Relaxed structures from a DFT study of gaseous InH2(NiPr2); name: (diisopropylamido)dihydridoindium

They can include metastable forms and fragments. An ion may have rearranged or come apart. Learned potentials proposed many of the starting structures.

The neutral form of InH2(NiPr2) (6 C, 16 H, 1 In and 1 N atoms, singlet), relaxed in ωB97X-D3(BJ):
24
pbc="F F F"
In 1.231 2.002 1.076
H 2.535 2.637 0.165
H 0.667 2.547 2.604
C 0.316 0.812 -2.084
C 0.486 -0.181 -0.929
C 1.886 -0.804 -0.938
N 0.183 0.442 0.361
C -0.931 -0.118 1.126
C -2.278 0.035 0.407
C -0.686 -1.573 1.548
H -0.703 1.227 -2.089
H 0.505 0.335 -3.06
H 1.027 1.65 -1.978
H -0.237 -0.998 -1.093
H 1.985 -1.54 -0.126
H 2.101 -1.306 -1.896
H 2.653 -0.025 -0.79
H -0.996 0.476 2.055
H -2.465 1.092 0.163
H -2.303 -0.541 -0.533
H -3.106 -0.328 1.038
H -1.505 -1.942 2.186
H 0.257 -1.656 2.111
H -0.62 -2.242 0.675

The cation of InH2(NiPr2) (6 C, 16 H, 1 In and 1 N atoms, charge +1, doublet), relaxed in ωB97X-D3(BJ):
24
pbc="F F F"
In -1.116 0.328 2.052
H -1.863 1.836 1.961
H -0.829 -1.043 2.987
C 0.717 2.029 -0.959
C 1.126 0.774 -0.164
C 1.831 1.12 1.145
N -0.074 0.021 0.139
C -0.587 -0.932 -0.823
C 0.124 -2.279 -0.589
C -2.101 -1.038 -0.65
H 1.622 2.601 -1.21
H 0.053 2.672 -0.362
H 0.207 1.765 -1.896
H 1.779 0.151 -0.8
H 2.761 1.675 0.956
H 1.201 1.788 1.767
H 2.09 0.216 1.718
H -0.34 -0.575 -1.838
H -0.088 -2.665 0.42
H -0.245 -3.009 -1.325
H 1.213 -2.188 -0.712
H -2.594 -0.064 -0.79
H -2.355 -1.444 0.349
H -2.532 -1.739 -1.378

The anion of InH2(NiPr2) (6 C, 16 H, 1 In and 1 N atoms, charge -1, doublet), relaxed in ωB97X-D3(BJ):
24
pbc="F F F"
In -1.572 1.08 1.406
H -2.599 -0.003 2.391
H -0.598 2.175 2.434
C 1.311 1.778 -0.391
C 1.217 0.345 0.17
C 2.009 0.25 1.483
N -0.14 -0.142 0.356
C -0.565 -1.09 -0.652
C -1.825 -1.833 -0.207
C -0.79 -0.479 -2.052
H 2.361 2.071 -0.58
H 0.879 2.492 0.328
H 0.748 1.871 -1.332
H 1.727 -0.32 -0.561
H 3.051 0.599 1.364
H 1.521 0.867 2.255
H 2.02 -0.792 1.841
H 0.235 -1.86 -0.772
H -2.684 -1.146 -0.143
H -2.082 -2.637 -0.92
H -1.68 -2.269 0.793
H 0.135 -0.022 -2.44
H -1.559 0.309 -1.99
H -1.119 -1.243 -2.781

The neutral form of InH(NiPr2) (6 C, 15 H, 1 In and 1 N atoms, doublet), relaxed in ωB97X-D3(BJ):
23
pbc="F F F"
In 0.306 2.391 0.427
H -1.003 3.404 -0.179
C -1.061 0.413 -2.162
C -0.931 -0.151 -0.743
C -2.226 0.056 0.052
N 0.243 0.408 -0.059
C 1.222 -0.579 0.386
C 0.721 -1.413 1.572
C 2.559 0.077 0.723
H -1.908 -0.04 -2.702
H -0.139 0.228 -2.735
H -1.229 1.503 -2.129
H -0.77 -1.24 -0.836
H -3.085 -0.425 -0.445
H -2.131 -0.36 1.066
H -2.457 1.131 0.142
H 1.407 -1.274 -0.459
H 1.451 -2.19 1.854
H -0.229 -1.915 1.336
H 0.552 -0.76 2.445
H 2.936 0.665 -0.129
H 2.46 0.752 1.591
H 3.313 -0.682 0.982

The cation of InH(NiPr2) (6 C, 15 H, 1 In and 1 N atoms, charge +1, singlet), relaxed in ωB97X-D3(BJ):
23
pbc="F F F"
In 0.638 1.866 1.18
H 1.097 3.206 2.024
C -1.38 0.05 -1.786
C -1.286 0.195 -0.268
C -2.022 1.435 0.231
N 0.103 0.3 0.189
C 1.1 -0.741 -0.077
C 0.681 -2.094 0.493
C 2.423 -0.262 0.512
H -2.433 -0.017 -2.099
H -0.875 -0.862 -2.135
H -0.92 0.916 -2.289
H -1.748 -0.688 0.207
H -3.086 1.432 -0.043
H -1.995 1.504 1.338
H -1.596 2.355 -0.223
H 1.229 -0.835 -1.17
H 1.452 -2.852 0.286
H -0.257 -2.449 0.041
H 0.537 -2.03 1.584
H 2.748 0.695 0.053
H 2.347 -0.155 1.614
H 3.244 -0.971 0.336

The anion of InH(NiPr2) (6 C, 15 H, 1 In and 1 N atoms, charge -1, singlet), relaxed in ωB97X-D3(BJ):
23
pbc="F F F"
In 0.196 2.481 1.531
H -1.375 3.162 0.726
C -0.809 1.047 -1.753
C -0.783 0.139 -0.512
C -2.193 0.019 0.089
N 0.185 0.598 0.472
C 1.261 -0.327 0.766
C 2.179 -0.616 -0.439
C 0.788 -1.646 1.41
H -1.538 0.695 -2.507
H 0.19 1.082 -2.218
H -1.083 2.069 -1.447
H -0.504 -0.875 -0.868
H -2.931 -0.339 -0.654
H -2.184 -0.68 0.941
H -2.514 1.007 0.457
H 1.892 0.178 1.522
H 3.029 -1.265 -0.158
H 2.578 0.331 -0.835
H 1.631 -1.12 -1.254
H 0.204 -1.425 2.318
H 0.142 -2.222 0.725
H 1.64 -2.293 1.688
